Relaxed structures from a DFT study of Fe in place of Ti paired with a vacancy of O at the 180° domain wall on (100) in tetragonal PbTiO3

They can include metastable forms and reference structures, such as a clean host or a free molecule. Learned potentials proposed many of the starting structures, and made any amorphous part.

The defect with the wall at one place (FeO107Pb36Ti35, charge +1, net moment 5 μB), relaxed in r2SCAN+rVV10:
179
Lattice="8.2658 0 0 0 7.8106 0 0.0004 0.0001 35.1343" pbc="T T T"
Pb 4.101 0.194 0.003
Pb 8.236 0.194 0.005
Pb 4.098 4.099 0.009
Pb 8.23 4.099 0.01
O 6.18 5.775 -0.003
O 0.084 1.923 1.92
O 4.216 1.925 1.919
Ti 1.894 2.009 1.944
Ti 6.026 2.008 1.944
O 0.083 5.829 1.918
O 4.216 5.827 1.919
Ti 1.894 5.915 1.944
Ti 6.027 5.915 1.945
O 2.156 3.882 1.97
O 6.291 3.882 1.962
O 2.157 7.788 1.953
O 6.288 7.788 1.962
Pb 3.774 0.035 3.903
Pb 7.907 0.036 3.903
O 2.191 1.922 3.908
O 6.324 1.929 3.908
Pb 3.774 3.941 3.903
Pb 7.907 3.94 3.903
O 2.192 5.841 3.907
O 6.324 5.834 3.907
O 0.101 1.938 5.862
O 4.234 1.938 5.862
Ti 1.873 1.962 5.856
Ti 6.005 1.961 5.857
O 2.198 3.894 5.856
O 6.33 3.894 5.864
O 0.101 5.842 5.862
O 4.234 5.842 5.862
Ti 1.873 5.866 5.858
Ti 6.006 5.866 5.856
O 2.196 7.799 5.871
O 6.33 7.799 5.863
Pb 3.776 0.035 7.8
Pb 7.91 0.034 7.799
O 2.194 1.94 7.818
O 6.327 1.929 7.816
Pb 3.776 3.94 7.8
Pb 7.91 3.941 7.8
O 2.194 5.824 7.816
O 6.327 5.834 7.815
O 2.168 7.789 9.749
O 0.09 1.923 9.809
O 4.221 1.923 9.808
Ti 1.899 2.008 9.771
Ti 6.03 2.01 9.769
O 2.166 3.883 9.786
O 6.296 3.884 9.765
O 0.09 5.832 9.806
O 4.222 5.833 9.806
Ti 1.899 5.915 9.773
Ti 6.031 5.912 9.768
O 6.304 7.789 9.764
Pb 4.068 0.186 11.687
Pb 8.193 0.187 11.68
O 2.065 1.842 11.728
O 6.2 1.866 11.723
Pb 4.079 4.094 11.697
Pb 8.218 4.098 11.7
O 2.064 5.805 11.728
O 6.2 5.782 11.722
O 4.003 1.919 13.662
O 8.141 1.919 13.663
Ti 2.19 2.004 13.66
Ti 6.327 2.005 13.658
O 1.934 3.877 13.663
O 6.069 3.877 13.69
O 4.007 5.819 13.657
O 8.138 5.82 13.665
Ti 2.197 5.902 13.669
Ti 6.323 5.909 13.655
O 6.07 7.783 13.705
O 1.948 7.782 13.75
Pb 0.307 0.034 15.575
Pb 4.425 0.044 15.591
O 6.014 1.935 15.636
Pb 0.304 3.936 15.594
Pb 4.421 3.925 15.596
O 1.902 5.77 15.648
O 6.014 5.819 15.631
O 1.891 1.977 15.653
Ti 6.291 5.869 17.549
O 1.848 7.792 17.51
Ti 2.202 1.94 17.594
O 3.97 1.924 17.593
Ti 6.312 1.954 17.572
O 8.097 1.965 17.613
O 5.995 3.889 17.606
O 8.09 5.796 17.604
Ti 2.22 5.872 17.594
O 3.991 5.857 17.597
O 6.055 7.796 17.584
O 1.894 3.885 17.713
Pb 0.196 4.009 19.404
Pb 0.156 7.8 19.36
O 6.03 1.946 19.545
Pb 4.461 3.917 19.544
O 6.041 5.827 19.528
O 1.856 5.995 19.55
O 1.883 1.72 19.588
Pb 4.377 7.804 19.593
O 6.052 0.005 21.474
O 3.885 1.801 21.473
O 8.194 1.817 21.471
Ti 6.409 1.924 21.47
Ti 2.111 2.103 21.471
O 1.936 3.877 21.471
O 6.053 3.883 21.473
Fe 2.174 5.746 21.471
Ti 6.347 5.876 21.47
O 8.133 5.933 21.473
O 4 5.992 21.472
Pb 4.375 7.8 23.348
O 1.877 1.725 23.357
O 6.029 1.95 23.401
Pb 4.459 3.912 23.396
O 6.037 5.827 23.417
O 1.855 5.997 23.394
Pb 0.193 4 23.538
Pb 0.151 7.795 23.58
O 1.886 3.888 25.238
Ti 2.198 1.933 25.347
O 3.963 1.928 25.345
O 8.091 1.967 25.328
O 5.99 3.891 25.343
O 8.083 5.802 25.334
Ti 2.214 5.867 25.345
O 3.984 5.859 25.345
Ti 6.307 1.946 25.369
Ti 6.286 5.859 25.391
O 1.843 7.794 25.433
O 6.048 7.798 25.361
Pb 4.421 0.008 27.346
O 6.003 1.946 27.31
O 1.883 1.983 27.294
Pb 0.3 3.903 27.346
Pb 4.416 3.891 27.344
O 1.885 5.792 27.299
O 6.003 5.836 27.316
Pb 0.3 7.806 27.36
O 1.885 7.796 29.223
O 3.974 1.937 29.262
O 8.111 1.938 29.26
Ti 2.203 1.954 29.277
Ti 6.339 1.952 29.281
O 1.88 3.89 29.282
O 6.011 3.891 29.263
O 3.976 5.841 29.268
O 8.107 5.839 29.262
Ti 2.207 5.851 29.272
Ti 6.334 5.854 29.285
O 6.013 7.798 29.256
Pb 0.307 0.026 31.245
Pb 4.438 0.03 31.242
O 1.893 1.908 31.214
O 6.023 1.925 31.218
Pb 0.306 3.937 31.242
Pb 4.438 3.933 31.244
O 1.888 5.849 31.214
O 6.023 5.834 31.219
O 1.935 3.88 33.142
O 4.002 1.918 33.203
O 8.136 1.92 33.202
Ti 2.191 2.005 33.19
Ti 6.325 2.006 33.191
O 6.064 3.88 33.158
O 4.002 5.828 33.203
O 8.135 5.826 33.203
Ti 2.191 5.91 33.19
Ti 6.324 5.911 33.193
O 1.928 7.785 33.172
O 6.065 7.785 33.161
O 2.047 1.882 35.129
O 6.181 1.871 35.131
O 2.047 5.764 35.13

The defect with the wall at one place (FeO107Pb36Ti35, charge +1, net moment 5 μB), relaxed in r2SCAN+rVV10:
179
Lattice="8.2658 0 0 0 7.8106 0 0.0004 0.0001 35.1343" pbc="T T T"
O 2.012 1.843 0.018
O 6.143 1.868 0.013
O 2.013 5.806 0.018
O 6.143 5.781 0.012
Ti 1.884 2.004 1.949
Ti 6.014 2.005 1.947
O 0.068 5.819 1.945
Ti 6.019 5.909 1.944
O 0.072 1.921 1.951
O 4.2 1.919 1.952
O 2.142 3.878 1.952
O 6.272 3.877 1.98
O 4.203 5.821 1.954
Ti 1.878 5.902 1.959
O 2.127 7.783 2.039
O 6.271 7.784 1.994
Pb 3.769 0.034 3.864
Pb 7.916 0.044 3.881
O 6.326 1.934 3.926
O 2.184 1.978 3.942
Pb 3.772 3.936 3.883
Pb 7.919 3.925 3.886
O 2.173 5.77 3.937
O 6.327 5.82 3.921
Ti 6.05 5.871 5.839
O 2.226 7.792 5.799
O 0.105 1.925 5.883
Ti 1.873 1.942 5.882
O 4.242 1.963 5.902
Ti 6.028 1.956 5.862
O 6.345 3.889 5.895
O 4.25 5.797 5.893
O 0.084 5.856 5.886
Ti 1.856 5.874 5.884
O 6.287 7.796 5.874
O 2.181 3.885 6.003
Pb 3.88 4.014 7.694
Pb 3.917 7.803 7.651
O 6.311 1.946 7.833
Pb 7.88 3.92 7.832
O 6.299 5.825 7.817
O 2.219 5.994 7.839
O 2.192 1.717 7.878
Pb 7.964 7.808 7.881
O 6.289 0.005 9.763
O 0.188 1.804 9.763
O 4.148 1.818 9.761
Ti 5.933 1.926 9.76
Ti 1.962 2.104 9.76
O 2.139 3.878 9.761
O 6.287 3.882 9.762
Fe 1.899 5.746 9.76
O 4.208 5.933 9.763
Ti 5.994 5.878 9.76
O 0.073 5.992 9.76
O 2.197 1.724 11.645
Pb 7.966 7.8 11.638
O 6.313 1.949 11.69
Pb 7.883 3.912 11.685
O 6.304 5.828 11.706
O 2.218 5.997 11.683
Pb 3.882 4.002 11.826
Pb 3.922 7.796 11.867
O 2.19 3.888 13.527
O 0.112 1.93 13.635
Ti 1.878 1.933 13.637
O 4.249 1.966 13.617
O 6.349 3.891 13.632
O 4.257 5.804 13.623
O 0.091 5.858 13.635
Ti 1.861 5.867 13.635
Ti 6.033 1.946 13.658
Ti 6.054 5.86 13.68
O 2.231 7.794 13.722
O 6.294 7.798 13.65
Pb 7.919 0.007 15.635
O 6.337 1.945 15.6
O 2.191 1.983 15.584
Pb 3.775 3.902 15.635
Pb 7.924 3.89 15.633
O 2.19 5.792 15.589
O 6.337 5.836 15.605
Pb 3.775 7.805 15.65
O 4.229 1.938 17.549
O 2.19 7.796 17.512
O 6.328 7.797 17.546
O 0.101 1.938 17.551
Ti 1.872 1.953 17.566
Ti 6.002 1.951 17.57
O 2.195 3.89 17.571
O 6.329 3.891 17.552
O 0.098 5.841 17.557
Ti 1.868 5.85 17.561
O 4.234 5.839 17.551
Ti 6.007 5.853 17.575
Pb 3.768 0.025 19.534
Pb 7.902 0.029 19.532
O 2.181 1.908 19.503
O 6.317 1.925 19.507
Pb 3.768 3.937 19.532
Pb 7.903 3.932 19.534
O 2.186 5.849 19.504
O 6.317 5.833 19.509
O 2.139 3.88 21.433
O 6.275 3.88 21.449
O 6.275 7.785 21.449
O 0.072 1.919 21.492
O 4.204 1.919 21.491
Ti 1.884 2.005 21.479
Ti 6.015 2.006 21.48
O 0.072 5.828 21.493
O 4.205 5.826 21.492
Ti 1.883 5.911 21.479
Ti 6.016 5.911 21.483
O 2.145 7.785 21.461
Pb 4.108 0.193 23.43
Pb 8.24 0.193 23.429
O 2.026 1.882 23.419
O 6.159 1.869 23.42
Pb 4.11 4.098 23.435
Pb 8.246 4.098 23.434
O 2.026 5.764 23.42
O 6.159 5.777 23.421
O 3.99 1.924 25.343
O 8.124 1.924 25.343
O 3.991 5.828 25.342
O 8.124 5.828 25.342
Ti 2.18 2.009 25.368
Ti 6.314 2.008 25.368
O 1.917 3.883 25.393
O 6.049 3.883 25.384
Ti 2.18 5.914 25.368
Ti 6.313 5.914 25.369
O 1.917 7.788 25.377
O 6.051 7.788 25.387
Pb 0.301 0.035 27.328
Pb 4.433 0.036 27.328
O 1.884 1.922 27.332
O 6.016 1.929 27.332
Pb 0.3 3.941 27.328
Pb 4.433 3.94 27.328
O 1.883 5.84 27.331
O 6.016 5.833 27.331
O 3.973 1.938 29.286
O 8.107 1.938 29.286
Ti 2.202 1.962 29.28
Ti 6.335 1.961 29.281
O 1.877 3.894 29.281
O 6.011 3.894 29.288
O 3.974 5.842 29.286
O 8.107 5.842 29.286
Ti 2.202 5.866 29.282
Ti 6.335 5.866 29.28
O 1.878 7.8 29.295
O 6.01 7.799 29.286
Pb 0.299 0.034 31.226
Pb 4.431 0.034 31.225
O 1.881 1.94 31.242
O 6.014 1.929 31.24
Pb 0.299 3.94 31.225
Pb 4.431 3.94 31.225
O 1.881 5.825 31.241
O 6.014 5.835 31.239
O 3.986 1.923 33.232
O 8.12 1.923 33.232
Ti 2.176 2.007 33.194
Ti 6.311 2.01 33.193
O 1.91 3.883 33.209
O 6.046 3.884 33.188
O 3.986 5.832 33.23
O 8.119 5.833 33.23
Ti 2.177 5.914 33.197
Ti 6.31 5.912 33.192
O 1.908 7.79 33.174
O 6.038 7.789 33.189
Pb 0.003 0.185 35.111
Pb 4.142 0.187 35.104
Pb 4.12 4.096 35.126
Pb 8.26 4.093 35.122

The defect with the wall at one place (FeO107Pb36Ti35, charge +1, net moment 5 μB), relaxed in r2SCAN+rVV10:
179
Lattice="8.2658 0 0 0 7.8106 0 0.0004 0.0001 35.1343" pbc="T T T"
O 2.026 1.864 0.003
O 6.159 1.873 0.002
O 2.026 5.785 0.003
O 6.159 5.776 0.003
O 0.071 1.923 1.931
O 4.204 1.923 1.93
Ti 1.883 2.008 1.941
Ti 6.015 2.008 1.942
O 0.071 5.826 1.931
O 4.204 5.827 1.932
Ti 1.882 5.913 1.942
Ti 6.015 5.913 1.942
O 2.143 3.882 1.967
O 6.274 3.882 1.975
O 2.139 7.787 1.986
O 6.274 7.787 1.973
Pb 3.767 0.036 3.89
Pb 7.9 0.035 3.89
O 2.183 1.941 3.919
O 6.313 1.928 3.917
Pb 3.766 3.94 3.89
Pb 7.9 3.941 3.891
O 2.18 5.822 3.919
O 6.314 5.834 3.916
O 0.094 1.936 5.869
O 4.228 1.936 5.877
Ti 1.865 1.958 5.856
Ti 6 1.961 5.855
O 2.187 3.895 5.899
O 6.323 3.895 5.876
O 0.095 5.846 5.872
O 4.226 5.846 5.872
Ti 1.866 5.868 5.856
Ti 5.999 5.865 5.852
O 2.194 7.801 5.86
O 6.323 7.8 5.876
Pb 3.774 0.029 7.782
Pb 7.901 0.026 7.788
O 2.185 1.899 7.832
O 6.329 1.931 7.825
Pb 3.77 3.934 7.786
Pb 7.903 3.934 7.792
O 6.324 5.84 7.824
O 2.192 5.873 7.834
O 2.186 3.887 9.73
O 0.096 1.932 9.827
O 4.223 1.929 9.812
Ti 1.897 2.002 9.776
Ti 6.024 2.004 9.771
O 6.307 3.89 9.768
O 0.098 5.831 9.824
O 4.217 5.84 9.82
Ti 1.901 5.901 9.78
Ti 6.015 5.901 9.765
O 6.316 7.792 9.779
O 2.171 7.795 9.859
Pb 8.125 0.16 11.647
Pb 3.985 0.171 11.686
O 6.221 1.887 11.729
O 2.122 1.991 11.748
Pb 3.96 4.031 11.666
Pb 8.163 4.089 11.678
O 2.087 5.679 11.743
O 6.237 5.79 11.72
Ti 6.263 5.926 13.633
O 1.937 7.778 13.568
O 4.018 1.904 13.701
O 8.144 1.937 13.703
Ti 2.202 1.995 13.702
Ti 6.306 2.015 13.657
O 6.081 3.874 13.721
O 4.041 5.84 13.677
O 8.131 5.77 13.692
Ti 2.219 5.929 13.698
O 6.138 7.782 13.691
O 1.981 3.867 13.863
Pb 0.14 0.049 15.442
Pb 0.17 4.097 15.477
O 6.059 1.914 15.649
Pb 4.466 3.973 15.635
O 6.08 5.805 15.627
O 1.881 5.999 15.646
Pb 4.372 0.073 15.686
O 1.928 1.661 15.69
O 3.903 1.788 17.566
O 8.218 1.804 17.559
Ti 6.429 1.941 17.559
Ti 2.121 2.102 17.56
O 1.96 3.874 17.558
O 6.077 3.869 17.576
Fe 2.201 5.745 17.559
Ti 6.355 5.897 17.559
O 8.146 5.923 17.57
O 4.032 5.954 17.559
O 6.067 7.81 17.583
Pb 4.392 0.011 19.446
O 1.895 1.722 19.448
O 6.042 1.939 19.5
Pb 4.472 3.926 19.479
O 6.051 5.815 19.517
O 1.872 5.991 19.483
Pb 0.207 4.03 19.612
Pb 0.165 7.805 19.663
O 1.895 3.888 21.333
Ti 2.205 1.937 21.434
O 3.972 1.925 21.439
O 8.105 1.961 21.424
O 6.004 3.888 21.444
O 8.096 5.804 21.426
Ti 2.225 5.869 21.437
O 3.994 5.856 21.442
Ti 6.322 1.952 21.457
Ti 6.298 5.863 21.479
O 1.855 7.793 21.525
O 6.056 7.795 21.458
Pb 4.429 0.006 23.432
O 6.011 1.943 23.406
O 1.891 1.983 23.389
Pb 0.306 3.901 23.43
Pb 4.424 3.889 23.43
O 1.892 5.794 23.393
O 6.012 5.836 23.411
Pb 0.306 7.804 23.447
O 1.888 7.798 25.322
Ti 2.206 1.948 25.364
O 3.976 1.94 25.353
Ti 6.342 1.944 25.369
O 8.114 1.942 25.351
O 1.883 3.892 25.377
O 6.015 3.892 25.36
Ti 2.21 5.843 25.361
O 3.979 5.844 25.359
Ti 6.338 5.847 25.373
O 8.11 5.841 25.353
O 6.017 7.799 25.356
O 1.889 1.924 27.311
O 6.021 1.938 27.315
Pb 0.306 3.902 27.326
Pb 4.438 3.899 27.328
O 6.021 5.845 27.317
O 1.887 5.859 27.311
Pb 0.307 7.803 27.33
Pb 4.438 7.806 27.327
O 3.979 1.938 29.274
O 8.113 1.937 29.274
Ti 2.208 1.95 29.276
Ti 6.343 1.951 29.277
O 1.886 3.893 29.258
O 6.018 3.893 29.27
O 3.979 5.845 29.274
O 8.113 5.845 29.274
Ti 2.209 5.857 29.276
Ti 6.342 5.857 29.279
O 1.883 7.799 29.276
O 6.018 7.799 29.269
Pb 0.305 0.029 31.227
Pb 4.438 0.03 31.226
O 1.888 1.936 31.224
O 6.021 1.929 31.225
Pb 0.306 3.935 31.227
Pb 4.438 3.934 31.226
O 1.889 5.828 31.224
O 6.021 5.835 31.226
O 3.993 1.925 33.215
O 8.127 1.924 33.215
Ti 2.183 2.008 33.188
Ti 6.317 2.009 33.188
O 1.919 3.883 33.178
O 6.053 3.883 33.17
O 3.993 5.83 33.215
O 8.126 5.83 33.215
Ti 2.184 5.914 33.188
Ti 6.316 5.913 33.189
O 1.921 7.788 33.164
O 6.052 7.789 33.173
Pb 4.117 0.194 35.121
Pb 8.246 0.194 35.124
Pb 4.112 4.099 35.124
Pb 8.245 4.1 35.125

The defect with the wall at one place (FeO107Pb36Ti35, charge +1, net moment 5 μB), relaxed in r2SCAN+rVV10:
179
Lattice="8.2658 0 0 0 7.8106 0 0.0004 0.0001 35.1343" pbc="T T T"
Pb 4.105 0.195 0.01
Pb 8.239 0.196 0.011
O 2.048 1.864 0
O 6.181 1.873 0
Pb 4.1 4.101 0.012
Pb 8.234 4.101 0.012
O 2.049 5.786 0
O 6.182 5.776 0
O 0.082 1.926 1.923
O 4.214 1.926 1.922
Ti 1.893 2.011 1.949
Ti 6.024 2.011 1.948
O 0.081 5.83 1.924
O 4.215 5.83 1.923
Ti 6.025 5.916 1.947
O 2.155 3.884 1.958
O 6.287 3.884 1.968
Ti 1.892 5.915 1.951
O 2.152 7.79 1.974
O 6.287 7.789 1.965
Pb 3.769 0.033 3.909
Pb 7.904 0.035 3.908
O 2.186 1.94 3.913
O 6.318 1.93 3.913
Pb 3.768 3.94 3.91
Pb 7.903 3.938 3.909
O 2.185 5.827 3.913
O 6.318 5.837 3.912
O 0.093 1.94 5.862
O 4.225 1.939 5.865
Ti 1.864 1.955 5.86
Ti 5.995 1.956 5.859
O 2.185 3.896 5.883
O 6.321 3.896 5.869
O 0.091 5.848 5.864
O 4.226 5.849 5.863
Ti 1.862 5.862 5.865
Ti 5.997 5.862 5.854
O 2.188 7.802 5.855
O 6.322 7.802 5.871
Pb 7.901 0.006 7.805
O 2.176 1.918 7.826
O 6.319 1.942 7.824
Pb 3.763 3.914 7.809
Pb 7.899 3.908 7.806
O 6.318 5.846 7.821
O 2.182 5.87 7.824
Pb 3.76 7.81 7.807
O 2.188 3.894 9.742
O 0.095 1.945 9.798
O 4.217 1.945 9.781
Ti 1.869 1.962 9.772
Ti 5.987 1.954 9.767
O 6.32 3.896 9.779
O 0.09 5.843 9.793
O 4.223 5.844 9.775
Ti 1.864 5.853 9.789
Ti 5.993 5.861 9.755
O 2.173 7.804 9.829
O 6.322 7.802 9.778
Pb 3.745 0.023 11.715
Pb 7.928 0.038 11.681
O 6.312 1.936 11.732
Pb 3.759 3.933 11.717
Pb 7.918 3.924 11.685
O 2.183 5.764 11.734
O 6.309 5.836 11.726
O 2.179 2.009 11.751
O 2.135 7.789 13.548
Ti 6.005 5.911 13.63
O 0.092 1.929 13.723
O 4.195 1.931 13.72
Ti 1.904 1.998 13.712
Ti 5.987 1.981 13.666
O 6.305 3.887 13.686
O 0.079 5.831 13.723
O 4.203 5.822 13.709
Ti 1.91 5.915 13.741
O 6.287 7.795 13.678
O 2.129 3.877 13.842
Pb 8.15 0.093 15.489
Pb 8.066 4.05 15.467
O 6.22 1.92 15.624
O 6.2 5.752 15.609
Pb 4.066 0.122 15.663
O 1.987 1.594 15.704
Pb 4.236 4.138 15.697
O 2.039 6.081 15.66
O 3.907 1.768 17.545
O 1.997 3.876 17.531
O 4.045 5.895 17.509
O 8.213 1.83 17.575
Ti 6.4 1.965 17.559
Ti 2.097 2.11 17.56
O 6.088 3.859 17.57
Fe 2.147 5.752 17.564
Ti 6.338 5.936 17.578
O 8.155 5.908 17.568
O 6.092 7.803 17.568
O 1.91 1.717 19.441
Pb 4.383 0.058 19.465
O 6.018 1.926 19.499
Pb 4.458 3.951 19.492
O 6.048 5.81 19.51
O 1.882 5.998 19.475
Pb 0.178 4.049 19.623
Pb 0.162 0.019 19.669
O 1.897 3.893 21.322
Ti 2.201 1.948 21.441
O 3.97 1.921 21.432
O 8.102 1.966 21.405
O 6.003 3.89 21.432
O 8.092 5.806 21.415
Ti 2.224 5.875 21.441
O 3.994 5.857 21.436
O 6.05 7.797 21.448
Ti 6.316 1.963 21.465
Ti 6.291 5.875 21.489
O 1.853 7.797 21.519
Pb 4.424 0.015 23.45
O 6.012 1.944 23.4
O 1.889 1.988 23.38
Pb 0.306 3.909 23.443
Pb 4.421 3.896 23.448
O 1.891 5.796 23.386
O 6.014 5.837 23.406
Pb 0.308 7.809 23.455
O 3.978 1.943 25.344
O 8.117 1.944 25.346
O 8.113 5.844 25.347
O 1.892 7.801 25.31
O 6.019 7.801 25.347
Ti 6.346 1.947 25.377
Ti 2.206 1.951 25.373
O 1.885 3.895 25.368
O 6.018 3.894 25.351
Ti 2.212 5.847 25.369
O 3.981 5.845 25.35
Ti 6.341 5.851 25.382
O 1.896 1.924 27.305
O 6.026 1.94 27.309
Pb 0.31 3.906 27.342
Pb 4.443 3.902 27.344
O 6.026 5.846 27.311
O 1.893 5.861 27.306
Pb 0.311 7.806 27.346
Pb 4.443 7.809 27.344
O 1.895 3.894 29.248
O 3.987 1.938 29.268
O 8.122 1.938 29.267
Ti 2.217 1.952 29.285
Ti 6.351 1.953 29.285
O 6.027 3.894 29.261
O 3.988 5.846 29.268
O 8.121 5.846 29.268
Ti 2.218 5.858 29.284
Ti 6.35 5.858 29.287
O 1.892 7.799 29.267
O 6.027 7.799 29.26
Pb 0.315 0.031 31.243
Pb 4.447 0.032 31.244
O 1.9 1.936 31.219
O 6.033 1.928 31.221
Pb 0.315 3.937 31.244
Pb 4.447 3.936 31.245
O 1.9 5.827 31.219
O 6.033 5.835 31.221
O 4.007 1.923 33.208
O 8.141 1.922 33.208
Ti 2.197 2.008 33.196
Ti 6.331 2.008 33.196
O 1.936 3.882 33.169
O 6.071 3.882 33.162
O 4.008 5.827 33.208
O 8.141 5.828 33.208
Ti 2.197 5.913 33.196
Ti 6.33 5.913 33.196
O 1.938 7.788 33.155
O 6.069 7.788 33.164

The defect with the wall at one place (FeO107Pb36Ti35, charge +1, net moment 5 μB), relaxed in r2SCAN+rVV10:
179
Lattice="8.2658 0 0 0 7.8106 0 0.0004 0.0001 35.1343" pbc="T T T"
O 2.033 1.867 0.001
O 6.166 1.874 0.001
O 2.033 5.785 0.001
O 6.165 5.778 0.001
O 0.074 1.924 1.927
O 4.205 1.924 1.927
Ti 1.884 2.008 1.942
Ti 6.016 2.008 1.942
O 0.073 5.829 1.927
O 4.206 5.829 1.928
Ti 1.883 5.913 1.942
Ti 6.017 5.913 1.942
O 2.145 3.883 1.966
O 6.276 3.883 1.973
O 2.143 7.788 1.978
O 6.277 7.788 1.971
Pb 3.764 0.031 3.896
Pb 7.898 0.032 3.895
O 2.18 1.936 3.916
O 6.313 1.929 3.915
Pb 3.764 3.937 3.895
Pb 7.898 3.935 3.895
O 2.18 5.829 3.916
O 6.313 5.835 3.914
O 0.092 1.939 5.867
O 4.223 1.938 5.869
Ti 1.863 1.952 5.853
Ti 5.994 1.952 5.853
O 2.185 3.894 5.886
O 6.318 3.894 5.874
O 0.091 5.846 5.867
O 4.224 5.846 5.868
Ti 1.862 5.858 5.854
Ti 5.995 5.858 5.851
O 2.187 7.8 5.868
O 6.319 7.8 5.875
O 2.183 1.925 7.831
O 6.318 1.94 7.826
Pb 3.768 3.905 7.797
Pb 7.901 3.901 7.795
O 6.318 5.846 7.824
O 2.185 5.862 7.83
Pb 3.767 7.805 7.793
Pb 7.901 7.808 7.795
O 0.1 1.943 9.791
O 4.226 1.944 9.79
Ti 5.998 1.947 9.761
Ti 1.871 1.95 9.765
O 2.193 3.895 9.767
O 6.326 3.894 9.784
O 0.097 5.845 9.785
Ti 1.866 5.847 9.769
O 4.23 5.844 9.788
Ti 6.002 5.85 9.756
O 2.186 7.801 9.824
O 6.324 7.801 9.787
Pb 7.919 0.013 11.69
O 6.33 1.944 11.736
Pb 3.771 3.908 11.697
Pb 7.921 3.896 11.691
O 2.186 5.796 11.749
O 6.329 5.838 11.73
Pb 3.769 7.808 11.684
O 2.189 1.988 11.755
Ti 6.05 5.874 13.648
O 2.224 7.797 13.616
O 0.106 1.92 13.702
Ti 1.874 1.947 13.696
O 4.24 1.965 13.73
Ti 6.027 1.963 13.673
O 6.339 3.89 13.702
O 4.25 5.806 13.721
O 0.082 5.858 13.698
Ti 1.852 5.875 13.697
O 6.292 7.797 13.687
O 2.179 3.892 13.813
Pb 3.914 0.019 15.469
Pb 3.898 4.048 15.517
O 6.324 1.927 15.636
Pb 7.882 3.95 15.648
O 6.293 5.81 15.625
Pb 7.958 0.055 15.673
O 2.164 1.715 15.695
O 2.193 5.998 15.661
O 0.165 1.773 17.59
O 4.13 1.831 17.558
Ti 5.942 1.963 17.578
Ti 1.975 2.11 17.576
O 2.079 3.876 17.605
O 6.253 3.86 17.564
Fe 1.928 5.752 17.573
O 0.031 5.896 17.625
O 4.186 5.909 17.566
Ti 6.002 5.934 17.56
O 6.25 7.804 17.565
O 2.088 1.592 19.429
Pb 8.105 4.134 19.443
Pb 0.013 0.119 19.477
O 6.119 1.922 19.512
O 6.14 5.754 19.526
O 2.035 6.083 19.476
Pb 4.188 0.093 19.649
Pb 4.274 4.045 19.671
O 1.945 3.877 21.291
O 3.982 1.929 21.412
O 8.146 1.932 21.413
Ti 2.17 1.997 21.428
O 6.035 3.888 21.448
O 3.995 5.832 21.412
O 8.138 5.822 21.426
Ti 2.165 5.913 21.395
Ti 6.354 1.981 21.47
Ti 6.335 5.911 21.505
O 6.054 7.795 21.457
O 1.938 7.79 21.585
Pb 0.33 0.022 23.423
O 6.029 1.936 23.404
O 1.897 2.01 23.383
Pb 0.316 3.936 23.423
O 1.892 5.765 23.401
O 6.033 5.836 23.41
Pb 4.414 0.04 23.457
Pb 4.424 3.925 23.453
O 3.981 1.944 25.337
O 3.986 5.843 25.342
Ti 2.213 5.854 25.349
O 1.903 7.804 25.305
O 8.126 1.945 25.354
Ti 2.207 1.963 25.366
Ti 6.356 1.955 25.37
O 1.889 3.894 25.392
O 6.022 3.896 25.355
O 8.119 5.843 25.359
Ti 6.349 5.862 25.382
O 6.021 7.802 25.357
Pb 0.318 -0.001 27.332
Pb 4.443 0.006 27.334
O 1.902 1.918 27.309
O 6.025 1.942 27.311
Pb 0.314 3.915 27.329
Pb 4.445 3.908 27.333
O 6.025 5.846 27.314
O 1.895 5.87 27.311
O 3.986 1.941 29.273
O 8.12 1.939 29.27
Ti 2.215 1.955 29.278
Ti 6.35 1.956 29.278
O 1.894 3.896 29.252
O 6.024 3.897 29.266
O 3.987 5.848 29.272
O 8.118 5.85 29.271
Ti 2.216 5.862 29.272
Ti 6.347 5.861 29.283
O 1.89 7.802 29.279
O 6.023 7.802 29.264
Pb 0.311 0.032 31.229
Pb 4.442 0.034 31.23
O 1.894 1.94 31.223
O 6.028 1.931 31.222
Pb 0.312 3.939 31.23
Pb 4.443 3.937 31.23
O 1.894 5.829 31.223
O 6.027 5.838 31.223
O 3.999 1.926 33.212
O 8.132 1.926 33.213
Ti 2.188 2.01 33.189
Ti 6.322 2.01 33.189
O 1.926 3.884 33.176
O 6.06 3.884 33.167
O 3.999 5.83 33.211
O 8.132 5.83 33.212
Ti 2.189 5.915 33.187
Ti 6.321 5.915 33.191
O 1.928 7.79 33.161
O 6.059 7.789 33.169
Pb 4.108 0.194 35.128
Pb 8.24 0.195 35.129
Pb 4.106 4.1 35.129
Pb 8.243 4.1 35.127
